Relaxed crystal structures

PdPb2 (Fm-3m), relaxed in r2SCAN:
{"group": "Fm-3m", "cell": {"a": 6.744}, "sites": [["Pd", "4a", 0, 0, 0], ["Pb", "8c", 0.25, 0.25, 0.25]]}

Pd5Pb8 (Pm-3m), relaxed in r2SCAN:
{"group": "Pm-3m", "cell": {"a": 6.804}, "sites": [["Pd", "1a", 0, 0, 0], ["Pd", "3c", 0, 0.5, 0.5], ["Pd", "1b", 0.5, 0.5, 0.5], ["Pb", "8g", 0.2487, 0.2487, 0.2487]]}

PdPb2 (Fm-3m), relaxed in PBEsol:
{"group": "Fm-3m", "cell": {"a": 6.689}, "sites": [["Pd", "4a", 0, 0, 0], ["Pb", "8c", 0.25, 0.25, 0.25]]}

PdPb (P63/mmc), relaxed in r2SCAN:
{"group": "P6_3/mmc", "cell": {"a": 4.267, "c": 5.582}, "sites": [["Pd", "2a", 0, 0, 0], ["Pb", "2c", "1/3", "2/3", 0.25]]}

Pd2Pb3 (P63/mmc), relaxed in r2SCAN:
{"group": "P6_3/mmc", "cell": {"a": 4.516, "c": 13.628}, "sites": [["Pd", "4f", "1/3", "2/3", 0.1477], ["Pb", "2b", 0, 0, 0.25], ["Pb", "4f", "1/3", "2/3", 0.929]]}
